Relaxed structures from a DFT study of an O vacancy in a stack of amorphous Al2O3 between W(110) electrodes with 6.2 more O per nm²

They can include metastable forms and reference structures, such as a clean host or a free molecule. Learned potentials proposed many of the starting structures, and made any amorphous part.

A periodic cell (Al66O112W80, net moment 1 μB), relaxed in HSE06:
258
Lattice="10.3903 0 0 -0.9665 10.9352 0 0.2203 -0.4904 27.9733" pbc="T T T"
W 0.65 0.263 0.01
W 0.179 5.724 0.01
W 5.055 9.613 0.024
W 2.423 10.267 -0.002
W 3.167 2.237 0.141
W 0.543 2.867 0.08
W 5.68 4.18 0.098
W 5.215 6.97 0.053
W 2.67 7.638 0.086
W 8.972 10.078 2.141
W 4.626 0.493 2.206
W 1.981 1.185 2.236
W 9.668 1.897 2.191
W 7.056 2.544 2.223
W 4.358 3.246 2.246
W 1.698 3.946 2.202
W 9.435 4.628 2.182
W 6.79 5.27 2.201
W 1.46 6.666 2.203
W 9.221 7.348 2.178
W 6.559 8.008 2.151
W 1.234 9.399 2.176
W 6.29 10.731 2.16
W 4.121 5.96 2.26
W 3.883 8.698 2.258
W 0.735 0.16 4.417
W 8.485 0.847 4.433
W 0.25 5.626 4.443
W 7.996 6.304 4.427
W 0.011 8.368 4.424
W 7.749 9.05 4.395
W 5.095 9.729 4.423
W 5.808 1.538 4.464
W 3.157 2.208 4.465
W 0.501 2.9 4.459
W 8.221 3.594 4.457
W 5.585 4.259 4.487
W 2.922 4.942 4.482
W 5.338 6.981 4.462
W 2.662 7.685 4.459
W 2.422 10.419 4.466
W 9.229 7.342 6.627
W 6.551 8.022 6.612
W 8.959 10.101 6.647
W 6.292 10.778 6.624
W 4.616 0.514 6.718
W 1.949 1.176 6.737
W 9.654 1.882 6.665
W 7.022 2.583 6.705
W 4.351 3.261 6.746
W 1.683 3.933 6.712
W 9.443 4.615 6.731
W 4.128 5.959 6.732
W 1.478 6.629 6.679
W 3.852 8.717 6.676
W 1.232 9.416 6.678
W 6.803 5.287 6.753
W 0.002 8.3 8.737
W 7.834 9.08 8.724
W 3.114 2.201 8.807
W 5.374 7.17 8.793
W 2.68 7.728 8.822
W 5.265 9.747 8.769
W 8.414 0.971 8.885
W 5.722 1.572 8.892
W 0.408 2.821 8.933
W 0.216 5.755 8.937
W 7.979 6.435 8.872
W 0.707 0.182 8.989
W 8.17 3.579 9.027
W 2.864 4.918 9.04
W 5.557 4.197 9.085
W 2.405 10.331 9.077
O 6.748 0.424 10.202
O 1.985 3.278 10.186
O 9.329 9.452 10.169
O 9.854 4.099 10.271
O 6.624 6.393 10.345
O 4.192 1.18 10.403
O 10.011 1.281 10.415
O 2.005 -0.16 10.52
O 1.594 5.65 10.528
O 4.212 4.653 10.562
O 7.004 3.738 10.681
O 2.668 8.864 10.799
Al 4.37 8.308 10.935
Al 0.795 4.306 11.503
Al 1.216 9.559 11.812
Al 8.723 9.597 11.835
Al 6.854 -0.068 11.863
Al 6.83 6.844 12.117
O 4.911 6.919 12.142
O 8.219 7.982 12.108
O 8.548 -0.055 12.197
Al 4.007 1.06 12.17
Al 4.259 5.263 12.167
O 5.261 9.27 12.173
Al 9.87 1.33 12.277
Al 7.282 3.971 12.437
O 0.692 2.735 12.49
O 0.674 7.969 12.464
O 8.008 5.583 12.571
Al 9.459 6.775 12.746
O 0.334 5.53 12.755
O -0.372 10.428 12.75
O 5.691 0.827 12.888
O 5.505 4.251 12.921
O 2.323 10.522 12.884
O 3.409 2.51 13.09
Al 1.732 6.724 13.212
O 2.895 5.362 13.272
Al 4.976 8.21 13.624
O 3.191 8.064 13.772
Al 1.755 2.574 13.863
O 6.419 7.23 14.032
Al 4.684 3.284 14.128
O 7.521 3.417 14.149
O 9.827 1.163 14.171
Al 2.425 9.52 14.373
O 9.249 7.391 14.46
Al 5.723 0.293 14.633
Al 0.699 -0.116 14.704
Al 8.438 1.988 14.792
O 5.353 9.535 14.804
O 1.994 1.144 14.885
O 0.805 9.297 14.966
O 1.388 3.755 15.142
O 1.466 6.619 15.054
O 4.853 1.859 15.168
Al 7.682 7.293 15.248
Al 2.457 5.171 15.313
O 4.058 4.37 15.368
O 7.119 1.034 15.511
O 3.256 10.546 15.524
Al 0.207 7.731 15.556
Al 7.682 4.29 15.762
O 8.985 3.142 16.033
Al 3.314 1.046 16.082
O 7.984 5.903 16.282
O 7.341 8.64 16.378
O -0.803 10.586 16.416
Al 0.216 3.537 16.516
O 6.235 3.725 16.522
Al 5.653 9.134 16.524
Al 6.085 1.988 16.712
Al 4.599 4.245 17.087
O 9.754 7.813 17.13
O 4.497 8.013 17.142
O 2.803 5.313 17.198
O 0.161 5.105 17.289
Al 8.727 9.302 17.3
O 0.702 2.31 17.534
O 4.347 2.265 17.458
O 2.531 0.484 17.584
O 5.357 10.224 17.911
Al 0.654 0.651 17.957
Al 9.103 6.113 17.956
O 7.076 1.737 18.111
O 5.192 5.57 18.136
Al 3.748 6.714 18.057
O 2.439 8.267 18.411
O 8.243 10.539 18.433
O 8.142 4.551 18.623
Al 1.468 5.277 18.602
Al 3.905 9.326 18.632
Al 3.553 1.271 18.772
Al 7.641 0.244 18.927
O 7.831 6.922 19.1
Al 7.67 2.974 19.264
Al 6.61 5.397 19.261
O 0.226 6.448 19.292
O 2.94 6.043 19.541
Al 1.02 8.073 19.459
O -0.015 9.405 19.635
O 4.224 -0.129 19.652
O 1.005 1.064 19.768
O 6.055 3.616 19.753
O 0.935 4.109 19.842
O 3.339 2.556 19.939
O 4.597 8.267 19.935
O 8.479 1.646 20.059
Al 1.591 2.596 20.383
O 6.198 10.535 20.598
Al 3.374 7.203 20.794
Al 0.907 -0.331 20.874
Al -0.179 5.23 20.873
Al 7.862 7.136 20.889
Al 4.822 3.18 20.977
O 6.461 6.004 20.989
O 1.801 7.966 21.095
Al 5.524 9.033 21.297
O 8.966 4.114 21.37
Al 4.036 0.059 21.472
Al 8.342 0.657 21.485
O 9.462 6.81 21.531
O 3.922 4.534 21.797
O 9.816 -0.281 21.874
O 4.842 1.606 21.888
O 7.18 8.472 21.872
O 2.289 0.163 21.951
O 1.126 5.552 22.068
O 1.661 2.751 22.16
O 4.028 9.649 22.155
O 6.163 3.752 22.344
O 4.371 7.137 22.263
Al 5.387 5.534 22.4
Al 0.727 7.314 22.399
Al 2.314 4.373 22.532
Al 7.918 3.51 22.554
O 7.606 1.731 22.668
Al 8.485 9.15 23.134
O -0.103 8.675 23.201
Al 5.9 2.037 23.297
Al 1.532 1.332 23.415
Al 3.638 8.415 23.518
O 2.159 7.253 23.744
O 5.915 5.842 24.078
O 0.025 2.151 24.23
O 7.586 10.428 24.172
O 5.717 0.502 24.269
O 3.093 1.646 24.29
O 8.042 3.821 24.306
O 2.567 4.532 24.264
O 8.145 7.791 24.365
O 5.299 8.641 24.379
O 2.555 9.666 24.412
O 0.948 -0.075 24.466
O 5.283 3.141 24.642
O -0.111 5.334 24.696
Al 0.798 9.249 24.76
Al 4.078 0.311 24.928
Al 1.572 6.028 24.943
Al 6.513 7.311 24.932
Al 5.951 10.272 24.85
Al 3.546 3.244 25.011
Al 9.705 3.617 24.963
Al 9.77 0.574 25.122
Al 6.499 4.473 25.238
Al 9.211 6.708 25.407
O 0.41 7.596 25.583
O 7.641 5.853 25.875
O 8.672 1.582 26.194
O 6.876 -0.341 26.624
O 2.774 3.023 26.573
O 5.103 4.883 26.573
O 2.166 5.748 26.622
O 8.771 10.203 26.577
O 4.264 0.503 26.674
O 10.193 3.599 26.704
O 6.332 7.932 26.659
O 1.029 9.665 26.654
W 0.237 7.869 27.754
W 8.626 0.372 27.876
W 8.358 2.939 27.852
W 3.214 4.479 27.944
W 8.21 5.792 27.909
W 8.105 8.436 27.93
W 5.938 1.015 27.968

A periodic cell (Al66O112W80), relaxed in HSE06:
258
Lattice="10.3903 0 0 -0.9665 10.9352 0 0.2203 -0.4904 27.9733" pbc="T T T"
W 0.654 0.257 0.01
W 0.176 5.721 0.01
W 5.053 9.603 0.021
W 2.425 10.264 0.001
W 3.173 2.232 0.142
W 0.551 2.86 0.065
W 5.682 4.17 0.098
W 5.22 6.963 0.053
W 2.674 7.639 0.086
W 8.972 10.072 2.142
W 4.629 0.484 2.208
W 1.981 1.174 2.234
W 9.672 1.887 2.189
W 7.062 2.534 2.22
W 4.359 3.235 2.242
W 1.7 3.942 2.194
W 9.44 4.626 2.17
W 6.793 5.263 2.197
W 1.464 6.666 2.201
W 9.221 7.344 2.18
W 6.558 8.006 2.156
W 1.237 9.393 2.183
W 6.294 10.722 2.163
W 4.125 5.96 2.256
W 3.887 8.693 2.262
W 0.742 0.153 4.432
W 8.493 0.836 4.43
W 0.504 2.897 4.444
W 8.225 3.586 4.448
W 0.251 5.63 4.433
W 7.999 6.308 4.42
W 0.006 8.373 4.426
W 7.747 9.044 4.407
W 5.091 9.723 4.438
W 5.816 1.521 4.459
W 3.162 2.193 4.459
W 5.592 4.254 4.471
W 2.921 4.94 4.462
W 5.344 6.976 4.464
W 2.663 7.685 4.467
W 2.424 10.407 4.481
W 9.211 7.351 6.628
W 6.532 8.014 6.629
W 6.301 10.772 6.63
W 4.623 0.507 6.733
W 9.681 1.889 6.687
W 7.057 2.56 6.678
W 4.364 3.228 6.701
W 1.686 3.924 6.664
W 9.442 4.622 6.697
W 6.796 5.28 6.747
W 4.118 5.978 6.706
W 1.464 6.647 6.661
W 3.857 8.707 6.71
W 1.241 9.414 6.723
W 8.961 10.11 6.67
W 1.96 1.178 6.751
W 7.81 9.097 8.742
W 3.145 2.223 8.833
W 2.837 4.888 8.843
W -0.067 8.338 8.768
W 5.276 9.744 8.775
W 8.447 0.995 8.889
W 5.738 1.547 8.903
W 5.61 4.165 8.876
W 0.158 5.734 8.887
W 7.978 6.471 8.898
W 5.339 7.119 8.892
W 2.571 7.689 8.94
W 0.729 0.222 9.043
W 0.486 2.873 8.992
W 8.22 3.662 8.993
W 2.386 10.305 9.126
O 4.441 5.226 10.139
O 6.77 0.432 10.219
O 2.129 3.464 10.25
O 1.794 6.023 10.165
O 9.283 9.5 10.199
O 10.073 4.23 10.315
O 4.199 1.156 10.414
O 10.006 1.413 10.416
O 6.751 6.617 10.426
O 1.998 -0.165 10.58
O 7.063 3.857 10.567
O 2.686 8.901 10.825
Al 4.401 8.38 10.984
Al 1.102 4.402 11.595
Al 6.901 -0.021 11.895
Al 4.307 5.334 11.872
Al 1.224 9.581 11.915
Al 8.768 9.662 11.911
O 8.6 0.028 12.166
Al 4.048 1.077 12.211
Al 6.877 6.88 12.212
O 4.944 6.97 12.176
O 8.267 8.029 12.196
O 5.307 9.316 12.212
Al 9.65 1.701 12.286
Al 7.302 3.931 12.395
O 0.771 2.81 12.485
O 0.753 7.946 12.465
O 5.423 4.226 12.569
O 2.729 5.268 12.594
O 8.009 5.571 12.643
O 0.347 5.574 12.7
Al 9.488 6.79 12.77
O 5.732 0.864 12.91
O -0.289 10.271 12.871
O 2.406 10.511 12.93
O 3.491 2.515 13.126
Al 1.794 6.695 13.179
Al 5.008 8.232 13.654
Al 1.827 2.548 13.846
O 3.233 8.031 13.812
O 9.832 1.21 14.138
Al 4.925 3.376 14.077
O 6.456 7.266 14.074
O 6.862 3.554 14.263
Al 2.482 9.509 14.435
Al 8.334 2.134 14.488
O 9.313 7.335 14.505
Al 0.683 -0.109 14.676
Al 5.738 0.343 14.663
O 5.358 9.567 14.832
O 2.012 1.109 14.851
O 1.56 6.518 15.027
O 0.887 9.242 15.039
O 4.844 1.914 15.204
O 1.463 3.682 15.2
O 4.114 4.497 15.306
Al 7.734 7.329 15.276
O 7.152 1.135 15.446
O 8.959 3.436 15.554
Al 2.435 5.094 15.559
Al 0.289 7.679 15.572
O 3.284 10.577 15.588
Al 7.522 4.399 15.715
Al 3.321 1.1 16.05
O 7.926 5.953 16.341
Al 0.083 3.55 16.403
O 7.364 8.663 16.395
O -0.79 10.552 16.39
Al 5.67 9.131 16.539
Al 6.112 2.026 16.697
O 6.268 3.769 16.714
Al 4.616 4.264 17.119
O 9.789 7.783 17.137
O 0.203 5.104 17.246
O 4.496 8.014 17.153
O 2.849 5.226 17.305
Al 8.772 9.287 17.299
O 0.174 2.29 17.485
O 4.368 2.322 17.49
O 2.423 0.706 17.551
Al 0.522 0.692 17.92
O 5.38 10.207 17.931
Al 9.108 6.109 17.956
O 7.109 1.71 18.084
Al 3.787 6.737 18.138
O 5.198 5.594 18.195
O 2.437 8.258 18.414
O 8.275 10.533 18.431
Al 1.463 5.25 18.632
Al 3.904 9.332 18.62
O 8.196 4.55 18.657
Al 3.538 1.318 18.753
Al 7.661 0.23 18.921
O 7.842 6.92 19.115
Al 7.697 2.952 19.226
Al 6.64 5.383 19.276
O 0.225 6.421 19.298
Al 1.016 8.056 19.463
O 4.191 -0.118 19.608
O 2.92 6.048 19.579
O -0.027 9.377 19.648
O 0.981 1.081 19.744
O 6.09 3.603 19.763
O 0.932 4.077 19.846
O 4.579 8.251 19.927
O 3.334 2.561 19.964
O 8.469 1.63 20.066
Al 1.589 2.576 20.418
O 6.199 10.514 20.593
Al 0.892 -0.322 20.844
Al 3.36 7.207 20.823
Al -0.176 5.213 20.884
Al 7.872 7.132 20.897
Al 4.84 3.177 20.974
O 6.481 5.992 21.008
O 1.792 7.973 21.106
Al 5.52 9.016 21.293
Al 4.026 0.061 21.443
O 9.001 4.091 21.419
Al 8.332 0.642 21.487
O 9.469 6.797 21.543
O 3.937 4.532 21.805
O 9.814 -0.287 21.873
O 2.277 0.173 21.928
O 4.844 1.596 21.881
O 7.181 8.464 21.879
O 1.143 5.55 22.063
O 4.014 9.645 22.136
O 1.664 2.752 22.185
O 4.386 7.144 22.269
O 6.168 3.74 22.356
Al 5.399 5.527 22.404
Al 0.722 7.308 22.401
Al 2.328 4.373 22.538
Al 7.921 3.487 22.563
O 7.602 1.712 22.679
Al 8.487 9.146 23.133
O -0.105 8.663 23.215
Al 5.894 2.026 23.297
Al 1.531 1.323 23.416
Al 3.638 8.42 23.517
O 2.165 7.249 23.747
O 5.916 5.835 24.087
O 0.024 2.142 24.235
O 7.59 10.42 24.177
O 5.714 0.494 24.271
O 3.091 1.637 24.296
O 8.041 3.807 24.317
O 2.572 4.529 24.273
O 8.143 7.784 24.368
O 5.298 8.641 24.379
O 2.554 9.661 24.412
O 0.95 -0.083 24.469
O 5.279 3.13 24.65
O -0.104 5.33 24.694
Al 0.798 9.241 24.761
Al 5.954 10.27 24.849
Al 4.078 0.303 24.928
Al 1.579 6.024 24.946
Al 6.51 7.309 24.929
Al 3.54 3.233 25.019
Al 9.709 3.614 24.956
Al 9.772 0.567 25.123
Al 6.5 4.462 25.239
Al 9.213 6.702 25.401
O 0.413 7.588 25.59
O 7.649 5.84 25.879
O 8.671 1.569 26.198
O 6.877 -0.351 26.625
O 2.751 3.01 26.58
O 5.101 4.876 26.576
O 2.174 5.745 26.626
O 8.773 10.19 26.581
O 4.266 0.494 26.676
O 10.187 3.594 26.7
O 6.334 7.923 26.659
O 1.032 9.659 26.656
W 8.36 2.925 27.848
W 0.241 7.864 27.755
W 8.63 0.362 27.879
W 3.221 4.475 27.943
W 8.214 5.789 27.905
W 8.109 8.431 27.932
W 5.942 1.004 27.968

A periodic cell (Al66O113W80), relaxed in HSE06:
259
Lattice="10.3903 0 0 -0.9665 10.9352 0 0.2203 -0.4904 27.9733" pbc="T T T"
W 0.648 0.265 0.008
W 0.176 5.732 0.009
W 5.05 9.614 0.02
W 3.163 2.24 0.136
W 0.543 2.873 0.068
W 5.674 4.176 0.097
W 5.209 6.971 0.05
W 2.668 7.64 0.085
W 8.967 10.078 2.139
W 4.62 0.494 2.204
W 1.974 1.187 2.231
W 9.662 1.898 2.188
W 7.05 2.543 2.222
W 4.351 3.246 2.241
W 1.69 3.947 2.196
W 9.429 4.63 2.177
W 6.784 5.273 2.198
W 1.455 6.669 2.201
W 9.215 7.349 2.178
W 6.553 8.009 2.151
W 1.229 9.401 2.176
W 6.283 10.732 2.159
W 4.116 5.962 2.26
W 3.878 8.701 2.257
W 0.73 0.161 4.417
W 8.481 0.848 4.428
W 0.241 5.629 4.439
W 7.988 6.308 4.426
W 0.002 8.372 4.424
W 7.743 9.053 4.396
W 5.088 9.73 4.425
W 5.801 1.538 4.461
W 3.151 2.206 4.461
W 0.495 2.903 4.451
W 8.212 3.596 4.452
W 5.578 4.261 4.484
W 2.915 4.945 4.476
W 5.331 6.985 4.463
W 2.653 7.687 4.46
W 2.413 10.419 4.466
W 9.22 7.347 6.629
W 6.54 8.024 6.615
W 6.286 10.783 6.621
W 4.61 0.515 6.719
W 1.941 1.177 6.737
W 9.65 1.887 6.663
W 7.02 2.583 6.699
W 4.342 3.258 6.735
W 1.674 3.931 6.694
W 9.434 4.62 6.721
W 4.115 5.965 6.732
W 1.468 6.633 6.673
W 3.842 8.72 6.681
W 1.223 9.416 6.685
W 8.952 10.107 6.653
W 6.793 5.29 6.754
W -0.013 8.301 8.748
W 7.831 9.092 8.729
W 3.109 2.198 8.807
W 5.372 7.186 8.798
W 2.659 7.74 8.838
W 5.266 9.755 8.766
W 8.41 0.988 8.884
W 5.714 1.568 8.905
W 0.411 2.825 8.943
W 0.198 5.744 8.932
W 7.968 6.461 8.888
W 0.699 0.188 9.006
W 8.169 3.607 9.012
W 5.544 4.179 9.042
W 2.827 4.903 8.999
W 2.393 10.331 9.09
O 6.755 0.423 10.208
O 2 3.291 10.174
O 9.306 9.455 10.167
O 9.86 4.115 10.275
O 4.191 1.179 10.41
O 10.002 1.332 10.402
O 6.645 6.457 10.358
O 1.993 -0.184 10.521
O 4.196 4.744 10.466
O 1.591 5.66 10.492
O 7.001 3.806 10.597
O 2.68 8.882 10.788
Al 4.381 8.328 10.956
Al 0.809 4.316 11.527
Al 6.9 -0.052 11.885
Al 1.225 9.582 11.874
Al 8.772 9.576 11.877
O 8.598 -0.079 12.149
Al 4.22 5.294 12.104
O 4.901 6.948 12.132
O 8.242 7.952 12.116
Al 4.069 1.104 12.209
Al 6.835 6.812 12.165
O 5.279 9.293 12.169
Al 9.775 1.458 12.309
Al 7.27 3.929 12.431
O 0.709 7.949 12.448
O 0.766 2.745 12.483
O 8.017 5.542 12.604
O 8.345 2.507 12.684
O 5.478 4.284 12.682
O 0.353 5.53 12.763
Al 9.467 6.75 12.776
O -0.306 10.335 12.782
O 5.747 0.85 12.902
O 2.382 10.542 12.89
O 3.538 2.553 13.12
Al 1.748 6.744 13.249
O 2.902 5.385 13.252
Al 4.987 8.239 13.629
Al 1.877 2.585 13.834
O 3.208 8.095 13.791
O 6.433 7.249 14.028
Al 5.007 3.373 14.148
O 9.826 1.126 14.166
O 6.887 3.547 14.345
Al 2.453 9.557 14.409
Al 8.364 2.122 14.494
O 9.274 7.366 14.485
Al 0.691 -0.093 14.695
Al 5.755 0.335 14.659
O 2.029 1.135 14.845
O 5.366 9.562 14.809
O 0.838 9.288 14.982
O 1.509 6.603 15.075
O 4.872 1.893 15.21
O 1.52 3.736 15.153
Al 2.568 5.167 15.287
Al 7.695 7.318 15.259
O 7.173 1.117 15.448
O 4.228 4.467 15.359
O 9.011 3.415 15.562
Al 0.245 7.725 15.576
O 3.282 10.578 15.569
Al 7.56 4.361 15.787
Al 3.334 1.109 16.062
O 7.919 5.956 16.337
Al 0.162 3.589 16.366
O 7.35 8.664 16.376
O -0.783 10.562 16.409
Al 5.659 9.139 16.526
Al 6.123 2.006 16.704
O 6.3 3.743 16.792
Al 4.624 4.26 17.13
O 9.766 7.811 17.139
O 4.49 8.02 17.135
O 0.156 5.118 17.248
O 2.835 5.285 17.195
Al 8.746 9.303 17.297
O 0.315 2.321 17.445
O 4.36 2.293 17.48
O 2.448 0.651 17.553
Al 0.557 0.707 17.904
O 5.372 10.21 17.923
Al 9.101 6.121 17.953
O 7.109 1.698 18.097
Al 3.746 6.718 18.056
O 5.185 5.602 18.192
O 2.43 8.276 18.402
O 8.263 10.538 18.438
Al 1.455 5.264 18.563
Al 3.904 9.325 18.616
O 8.186 4.561 18.67
Al 3.539 1.301 18.755
Al 7.656 0.228 18.926
O 7.83 6.932 19.107
Al 7.677 2.961 19.223
Al 6.626 5.397 19.269
O 0.224 6.435 19.286
O 2.914 6.053 19.53
Al 1.016 8.065 19.455
O 4.198 -0.12 19.62
O 0.982 1.088 19.734
O -0.032 9.378 19.666
O 6.075 3.609 19.764
O 0.941 4.1 19.819
O 4.587 8.272 19.934
O 3.332 2.558 19.954
O 8.475 1.656 20.07
Al 1.583 2.596 20.391
O 6.2 10.537 20.599
Al 0.889 -0.31 20.84
Al 3.368 7.2 20.784
Al -0.17 5.228 20.855
Al 7.868 7.143 20.887
Al 4.826 3.179 20.965
O 6.476 6.002 21.005
O 1.804 7.972 21.095
Al 5.519 9.038 21.288
Al 4.024 0.066 21.444
O 9.017 4.111 21.431
Al 8.336 0.667 21.484
O 9.468 6.812 21.53
O 3.93 4.534 21.794
O 9.814 -0.268 21.877
O 2.274 0.179 21.931
O 4.839 1.605 21.884
O 7.178 8.476 21.874
O 1.139 5.561 22.054
O 4.019 9.659 22.146
O 1.654 2.758 22.166
O 4.363 7.138 22.261
O 6.166 3.752 22.357
Al 5.39 5.535 22.395
Al 0.718 7.319 22.381
Al 2.318 4.379 22.519
Al 7.921 3.504 22.556
O 7.603 1.727 22.682
Al 8.481 9.157 23.121
O -0.112 8.669 23.208
Al 5.894 2.041 23.291
Al 1.526 1.327 23.399
Al 3.628 8.422 23.5
O 2.148 7.264 23.752
O 5.909 5.847 24.083
O 0.021 2.149 24.235
O 7.584 10.427 24.178
O 5.711 0.51 24.273
O 3.082 1.645 24.289
O 8.035 3.817 24.317
O 2.563 4.535 24.259
O 8.132 7.793 24.363
O 5.288 8.65 24.377
O 2.549 9.669 24.409
O 0.946 -0.076 24.468
O 5.272 3.142 24.648
O -0.11 5.338 24.692
Al 0.794 9.246 24.746
Al 5.945 10.28 24.842
Al 4.071 0.313 24.92
Al 9.704 3.623 24.95
Al 1.575 6.025 24.931
Al 6.497 7.325 24.918
Al 3.533 3.24 25.003
Al 9.767 0.575 25.114
Al 6.492 4.476 25.224
Al 9.202 6.708 25.38
O 0.391 7.603 25.592
O 7.649 5.844 25.88
O 8.67 1.577 26.202
O 6.871 -0.343 26.623
O 2.759 3.025 26.572
O 5.105 4.884 26.576
O 2.16 5.753 26.619
O 8.769 10.2 26.584
O 4.256 0.502 26.672
O 10.175 3.607 26.701
O 6.324 7.924 26.657
O 1.026 9.663 26.658
W 0.229 7.872 27.741
W 8.353 2.935 27.849
W 8.621 0.368 27.877
W 3.212 4.482 27.94
W 8.209 5.792 27.9
W 8.098 8.434 27.933
W 5.931 1.015 27.963
W 2.64 9.778 27.97
